Relaxed point defects in Fe3Al2Si3 (P-1)

Each is one defect in a periodic cell, named by the atoms that it adds and removes. Nearby atoms may have rearranged, and its site needn't be the most stable one. Unless it was free, the lattice is the bulk crystal's, which may come from another functional.

One interstitial N atom (Al20Fe30NSi30, charge -3), loosely relaxed in r2SCAN:
81
Lattice="-7.0456 1.8907 -6.7594 -7.9404 -6.2 0.0763 -7.8177 4.2041 6.8513" pbc="T T T"
Al -9.429 -0.193 -6.437
Si -8.039 1.788 -5.939
Fe -5.73 1.477 -5.327
Al -11.457 -0.824 -4.878
Si -13.566 -2.467 -4.417
Fe -8.404 2.839 -3.95
Fe -11.399 -3.302 -3.932
Si -4.659 0.681 -3.632
Si -13.768 0.672 -3.547
Si -9.193 0.73 -3.55
Si -6.894 1.25 -3.237
N -14.519 -3.111 -3.082
Si -11.493 1.08 -3.125
Fe -8.11 -1.085 -2.772
Fe -17.217 -1.04 -2.666
Fe -12.53 -0.98 -2.737
Si -10.37 -1.938 -2.304
Si -5.846 -1.905 -2.328
Si -11.579 4.237 -2.298
Si -15.11 -1.871 -2.046
Al -12.759 -3.478 -1.858
Al -8.029 -3.502 -1.773
Al -13.765 2.635 -1.783
Al -9.314 2.625 -1.779
Fe -5.762 0.237 -1.568
Fe -14.815 0.241 -1.484
Fe -10.256 0.216 -1.496
Si -3.516 0.058 -0.764
Si -12.595 0.008 -0.688
Si -8.041 0.022 -0.738
Si -17.155 -0.001 -0.627
Fe -4.682 -1.892 -0.369
Fe -18.337 -1.958 -0.265
Fe -9.244 -1.917 -0.317
Fe -14.969 4.22 -0.319
Al -10.105 -4.151 -0.227
Fe -13.825 -1.889 -0.227
Al -15.839 2.038 -0.237
Al -11.274 1.999 -0.217
Al -6.741 2.035 -0.234
Al -11.531 -2.167 0.359
Al -6.964 -2.153 0.402
Fe -4.469 1.834 0.368
Al -12.662 3.955 0.355
Fe -7.813 -4.363 0.464
Al -16.079 -2.206 0.512
Fe -18.109 1.768 0.5
Fe -13.558 1.773 0.47
Fe -9.008 1.789 0.462
Si -10.194 -0.159 0.838
Si -5.64 -0.12 0.783
Si -19.308 -0.191 0.863
Si -14.776 -0.137 0.879
Fe -7.969 -0.324 1.637
Fe -3.446 -0.324 1.579
Fe -17.092 -0.369 1.699
Fe -12.532 -0.337 1.667
Al -9.059 -2.806 1.92
Al -14.735 3.405 1.943
Al -10.219 3.392 1.912
Al -13.574 -2.777 1.959
Si -11.31 -4.344 2.443
Si -7.844 1.83 2.417
Si -16.969 1.796 2.476
Si -12.42 1.805 2.453
Fe -5.598 0.97 2.84
Fe -14.696 0.919 2.921
Fe -10.135 0.948 2.88
Si -15.862 -1.228 3.312
Si -11.29 -1.192 3.252
Si -13.575 -0.847 3.707
Si -9.007 -0.814 3.665
Si -18.146 -0.866 3.762
Fe -6.772 3.21 4.007
Fe -11.336 3.163 4.053
Si -9.067 2.319 4.485
Al -11.274 0.735 5.021
Fe -16.897 -1.731 5.35
Fe -12.308 -1.689 5.283
Si -14.648 -1.92 6.135
Al -13.352 0.114 6.528

One interstitial N atom (Al20Fe30NSi30, charge -2, atomic moments summing to 1.1 μB), loosely relaxed in r2SCAN:
81
Lattice="-7.0456 1.8907 -6.7594 -7.9404 -6.2 0.0763 -7.8177 4.2041 6.8513" pbc="T T T"
Al -9.439 -0.216 -6.441
Si -8.103 1.789 -6.015
Fe -5.819 1.512 -5.292
Al -11.46 -0.824 -4.879
Si -13.578 -2.437 -4.395
Fe -8.319 2.787 -4.001
Fe -11.407 -3.299 -3.929
Si -13.765 0.678 -3.55
Si -9.195 0.707 -3.563
Si -4.662 0.697 -3.63
Si -6.901 1.219 -3.169
Si -11.49 1.083 -3.121
N -14.5 -3.121 -3.042
Fe -8.108 -1.089 -2.767
Fe -17.206 -1.069 -2.669
Fe -12.533 -0.975 -2.738
Si -10.373 -1.934 -2.301
Si -5.84 -1.913 -2.331
Si -11.569 4.228 -2.303
Si -15.086 -1.859 -2.036
Al -12.747 -3.476 -1.847
Al -8.029 -3.499 -1.783
Al -13.763 2.635 -1.782
Al -9.305 2.624 -1.793
Fe -5.747 0.221 -1.556
Fe -14.811 0.248 -1.483
Fe -10.252 0.222 -1.501
Si -3.506 0.058 -0.765
Si -12.589 0.012 -0.683
Si -8.042 0.025 -0.735
Si -17.158 -0.003 -0.63
Fe -4.679 -1.894 -0.37
Al -10.106 -4.132 -0.251
Fe -18.347 -1.955 -0.26
Fe -9.242 -1.911 -0.318
Fe -14.978 4.223 -0.328
Fe -13.816 -1.883 -0.218
Al -15.84 2.03 -0.237
Al -11.278 2.013 -0.224
Al -6.733 2.035 -0.22
Al -11.526 -2.164 0.373
Al -6.962 -2.146 0.386
Fe -4.459 1.831 0.374
Al -12.682 3.971 0.375
Fe -7.81 -4.357 0.454
Al -16.078 -2.204 0.509
Fe -18.116 1.761 0.501
Fe -13.56 1.779 0.473
Fe -9.007 1.793 0.456
Si -10.197 -0.151 0.836
Si -5.634 -0.122 0.787
Si -19.319 -0.187 0.876
Si -14.771 -0.137 0.882
Fe -7.966 -0.32 1.635
Fe -3.437 -0.322 1.575
Fe -17.095 -0.368 1.696
Fe -12.527 -0.336 1.674
Al -9.044 -2.799 1.917
Al -14.76 3.397 1.943
Al -10.22 3.393 1.912
Al -13.57 -2.778 1.966
Si -11.279 -4.355 2.439
Si -7.849 1.831 2.414
Si -16.973 1.793 2.477
Si -12.421 1.809 2.45
Fe -5.583 0.974 2.838
Fe -14.698 0.918 2.919
Fe -10.14 0.947 2.88
Si -15.858 -1.227 3.299
Si -11.286 -1.204 3.256
Si -13.572 -0.846 3.71
Si -9.002 -0.805 3.666
Si -18.147 -0.858 3.755
Fe -11.345 3.171 4.049
Fe -6.782 3.203 4.009
Si -9.077 2.315 4.479
Al -11.279 0.73 5.019
Fe -16.896 -1.731 5.331
Fe -12.317 -1.705 5.293
Si -14.661 -1.92 6.128
Al -13.354 0.112 6.528

One interstitial N atom (Al40Fe60NSi60, charge -1), relaxed in r2SCAN:
161
Lattice="-4.6834 -10.4252 -6.7414 -11.1973 -1.9748 6.8939 -11.6064 1.8696 -6.7258" pbc="T T T"
Fe -15.163 -8.878 -11.889
Si -14.987 -6.821 -10.945
Fe -12.732 -7.581 -10.637
Fe -17.286 -7.548 -10.632
Si -11.624 -9.334 -9.866
Si -16.19 -9.352 -9.842
Si -20.747 -9.35 -9.811
Fe -13.932 -5.314 -9.403
Si -11.685 -6.171 -9.06
Si -16.251 -6.173 -9.009
Al -9.339 -7.733 -8.571
Al -18.446 -7.768 -8.496
Al -13.863 -7.762 -8.498
Fe -11.563 -4.021 -8.287
Fe -16.137 -4.033 -8.24
Si -18.462 -4.251 -7.416
Si -13.902 -4.225 -7.428
Al -6.859 -8.333 -7.114
Fe -10.536 -6.145 -7.094
Al -12.586 -2.199 -7.061
Fe -11.729 0.001 -7.113
Al -20.533 -8.393 -6.979
Al -15.969 -8.376 -7.007
Al -11.403 -8.357 -7.044
Fe -19.668 -6.182 -7.029
Fe -15.112 -6.165 -7.035
Al -8.261 -6.381 -6.384
Al -14.003 -0.252 -6.356
Fe -18.252 -8.638 -6.258
Fe -13.681 -8.62 -6.288
Fe -9.118 -8.597 -6.328
Al -17.385 -6.427 -6.296
Al -12.82 -6.4 -6.344
Fe -14.868 -2.454 -6.294
Fe -10.302 -2.439 -6.337
Fe -22.801 -8.666 -6.227
Al -21.96 -6.458 -6.229
Si -5.783 -10.517 -5.973
Si -6.949 -4.345 -5.981
Si -19.455 -10.569 -5.868
Si -14.885 -10.553 -5.902
Si -10.32 -10.53 -5.933
Si -16.071 -4.391 -5.9
Si -11.502 -4.368 -5.944
Si -24.024 -10.577 -5.832
Fe -17.222 -10.761 -5.069
Fe -12.653 -10.738 -5.099
Fe -8.088 -10.717 -5.131
Fe -18.407 -4.599 -5.072
Fe -13.837 -4.572 -5.103
Fe -9.27 -4.556 -5.145
Fe -21.784 -10.792 -5.028
Al -10.331 -7.004 -4.864
Al -5.801 -6.969 -4.913
Al -11.519 -0.853 -4.869
Al -24.212 -7.137 -4.836
Al -19.467 -7.052 -4.792
Al -14.898 -7.03 -4.816
Al -16.08 -0.868 -4.83
Si -7.976 -8.565 -4.354
Si -9.162 -2.409 -4.363
Si -21.685 -8.63 -4.251
Si -17.109 -8.609 -4.289
Si -12.535 -8.579 -4.327
Si -18.287 -2.446 -4.294
Si -13.726 -2.424 -4.326
Fe -14.836 -9.477 -3.866
Fe -10.259 -9.454 -3.889
Fe -16.018 -3.313 -3.856
Fe -11.447 -3.29 -3.893
Fe -6.886 -3.278 -3.928
Fe -19.399 -9.499 -3.817
Fe -20.57 -3.334 -3.826
Si -3.484 -5.431 -3.558
Si -17.168 -5.464 -3.477
Si -12.6 -5.441 -3.518
Si -8.036 -5.425 -3.548
Si -13.783 0.709 -3.513
Si -9.219 0.709 -3.543
Si -21.729 -5.5 -3.445
Si -13.706 -11.242 -3.065
Si -14.885 -5.073 -3.067
Si -10.32 -5.064 -3.106
Si -5.757 -5.042 -3.128
Si -18.269 -11.266 -3.03
Si -24.008 -5.18 -3.023
Si -19.453 -5.102 -3.033
Fe -11.462 -7.201 -2.75
Fe -20.598 -7.262 -2.652
Fe -16.042 -7.234 -2.682
Fe -6.911 -7.191 -2.747
Fe -17.211 -1.077 -2.691
Fe -12.66 -1.064 -2.719
Fe -8.092 -1.055 -2.75
Si -13.766 -8.112 -2.254
Si -9.197 -8.074 -2.278
Si -10.38 -1.933 -2.284
Si -5.815 -1.914 -2.32
Si -18.335 -8.124 -2.222
Si -19.506 -1.967 -2.219
Si -14.947 -1.946 -2.25
Al -12.59 -3.508 -1.752
Al -8.023 -3.49 -1.782
Al -3.464 -3.476 -1.816
Al -15.97 -9.693 -1.735
Al -11.363 -9.65 -1.743
Al -21.714 -3.559 -1.688
Al -17.155 -3.517 -1.717
Fe -13.647 -5.935 -1.481
Fe -9.076 -5.922 -1.504
Fe -14.827 0.206 -1.474
Fe -10.267 0.217 -1.499
Fe -5.702 0.236 -1.533
Fe -18.219 -5.969 -1.439
Fe -19.397 0.186 -1.448
Si -16.013 -6.116 -0.652
Si -11.392 -6.132 -0.678
Si -12.602 0.016 -0.67
Si -8.035 0.032 -0.702
Si -3.475 0.048 -0.744
Si -20.541 -6.184 -0.599
Si -21.719 -0.049 -0.618
Si -17.166 -0.004 -0.636
Fe -12.546 -8.023 -0.366
Al -13.484 -10.257 -0.313
Fe -17.197 -8.087 -0.255
Al -10.099 -4.106 -0.26
Al -5.544 -4.087 -0.289
Fe -13.804 -1.916 -0.279
Fe -9.239 -1.899 -0.311
Fe -4.677 -1.88 -0.344
Al -19.229 -4.149 -0.2
Al -14.658 -4.128 -0.222
Fe -18.367 -1.936 -0.247
Al -14.912 -8.21 0.304
Al -11.52 -2.156 0.436
Al -6.955 -2.135 0.407
Fe -15.821 -10.623 0.458
Fe -16.947 -4.383 0.524
Fe -12.377 -4.364 0.486
Fe -7.819 -4.346 0.46
Al -20.638 -2.208 0.507
Al -16.081 -2.176 0.473
Si -9.028 -6.281 0.847
Si -13.547 -6.304 0.878
N -14.344 -9.648 1.302
Fe -15.916 -6.516 1.719
Fe -11.343 -6.479 1.69
Al -9.032 -2.763 1.924
Al -18.157 -2.803 1.994
Al -13.594 -2.788 1.959
Si -15.796 -4.369 2.496
Si -11.239 -4.341 2.462
Fe -13.523 -5.237 2.938
Si -6.738 -1.182 3.243
Si -15.862 -1.233 3.308
Si -11.304 -1.217 3.264
Fe -14.735 -3 4.099
Fe -10.167 -2.976 4.058
Si -12.46 -3.875 4.535
Fe -12.362 -1.726 5.296
